Relaxed structures: V4AuAlC2

One point defect at a time was put into V4AuAlC2: C vacancy; Al vacancy; Au-on-Al antisite. The perfect cell has 32 atoms. Its lattice was held, and the atoms relaxed.

A neutral C vacancy in V4AuAlC2 (P-6m2), 32-atom cell, relaxed in r2SCAN:
{"group": "P3m1", "cell": {"a": 5.832, "c": 13.16}, "sites": [["Al", "1c", "2/3", "1/3", 0.4979], ["Al", "3d", 0.1667, 0.3334, 0.5001], ["Au", "1a", 0, 0, 0.9994], ["Au", "3d", 0.0006, 0.5003, 0.0005], ["C", "1b", "1/3", "2/3", 0.7476], ["C", "3d", 0.3328, 0.1664, 0.2514], ["C", "3d", 0.3335, 0.1668, 0.7482], ["V", "1a", 0, 0, 0.3348], ["V", "1a", 0, 0, 0.6646], ["V", "1c", "2/3", "1/3", 0.1716], ["V", "1c", "2/3", "1/3", 0.8297], ["V", "3d", 0.0013, 0.5007, 0.3367], ["V", "3d", 0.1669, 0.3338, 0.8296], ["V", "3d", 0.173, 0.3459, 0.1705], ["V", "3d", 0.5004, 0.0007, 0.6638]]}

A neutral C vacancy in V4AuAlC2 (P-6m2), 32-atom cell, relaxed in PBEsol:
{"group": "P3m1", "cell": {"a": 5.799, "c": 13.085}, "sites": [["Al", "1b", "1/3", "2/3", 0.4981], ["Al", "3d", 0.3327, 0.1664, 0.5001], ["Au", "1c", "2/3", "1/3", 0.9983], ["Au", "3d", 0.1663, 0.3325, 0.0009], ["C", "1a", 0, 0, 0.7477], ["C", "3d", 0.0001, 0.5001, 0.7483], ["C", "3d", 0.5, 0.0001, 0.2518], ["V", "1b", "1/3", "2/3", 0.1712], ["V", "1b", "1/3", "2/3", 0.8305], ["V", "1c", "2/3", "1/3", 0.3348], ["V", "1c", "2/3", "1/3", 0.6648], ["V", "3d", 0.1658, 0.3317, 0.3363], ["V", "3d", 0.167, 0.3341, 0.6644], ["V", "3d", 0.3294, 0.1647, 0.1692], ["V", "3d", 0.333, 0.1665, 0.8299]]}

A neutral Al vacancy in V4AuAlC2 (P-6m2), 32-atom cell, relaxed in r2SCAN:
{"group": "P-6m2", "cell": {"a": 5.832, "c": 13.16}, "sites": [["Al", "3k", 0.167, 0.334, 0.5], ["Au", "1a", 0, 0, 0], ["Au", "3j", 0.5002, 0.0003, 0], ["C", "2h", "1/3", "2/3", 0.2572], ["C", "6n", 0.3328, 0.1664, 0.2533], ["V", "2g", 0, 0, 0.3365], ["V", "2i", "2/3", "1/3", 0.1717], ["V", "6n", 0.1676, 0.3353, 0.1717], ["V", "6n", 0.5016, 0.0032, 0.3372]]}

A neutral Al vacancy in V4AuAlC2 (P-6m2), 32-atom cell, relaxed in PBEsol:
{"group": "P-6m2", "cell": {"a": 5.799, "c": 13.085}, "sites": [["Al", "3k", 0.0006, 0.5003, 0.5], ["Au", "1c", "1/3", "2/3", 0], ["Au", "3j", 0.3331, 0.1666, 0], ["C", "2i", "2/3", "1/3", 0.2565], ["C", "6n", 0.1668, 0.3335, 0.2534], ["V", "2g", 0, 0, 0.1715], ["V", "2h", "1/3", "2/3", 0.3359], ["V", "6n", 0.3312, 0.1656, 0.3367], ["V", "6n", 0.5006, 0.0012, 0.1713]]}

A neutral Au-on-Al antisite in V4AuAlC2 (P-6m2), 32-atom cell, relaxed in r2SCAN:
{"group": "P-6m2", "cell": {"a": 5.832, "c": 13.16}, "sites": [["Al", "3k", 0.1652, 0.3304, 0.5], ["Au", "1a", 0, 0, 0], ["Au", "1f", "2/3", "1/3", 0.5], ["Au", "3j", 0.5001, 0.0003, 0], ["C", "2h", "1/3", "2/3", 0.2502], ["C", "6n", 0.3329, 0.1665, 0.2514], ["V", "2g", 0, 0, 0.3337], ["V", "2i", "2/3", "1/3", 0.1708], ["V", "6n", 0.0022, 0.5011, 0.3332], ["V", "6n", 0.166, 0.332, 0.169]]}

A neutral Au-on-Al antisite in V4AuAlC2 (P-6m2), 32-atom cell, relaxed in PBEsol:
{"group": "P-6m2", "cell": {"a": 5.799, "c": 13.085}, "sites": [["Al", "3k", 0.003, 0.5015, 0.5], ["Au", "1b", 0, 0, 0.5], ["Au", "1c", "1/3", "2/3", 0], ["Au", "3j", 0.3331, 0.1666, 0], ["C", "2i", "2/3", "1/3", 0.2503], ["C", "6n", 0.1669, 0.3338, 0.2513], ["V", "2g", 0, 0, 0.1703], ["V", "2h", "1/3", "2/3", 0.3335], ["V", "6n", 0.001, 0.5005, 0.1688], ["V", "6n", 0.3351, 0.1675, 0.333]]}
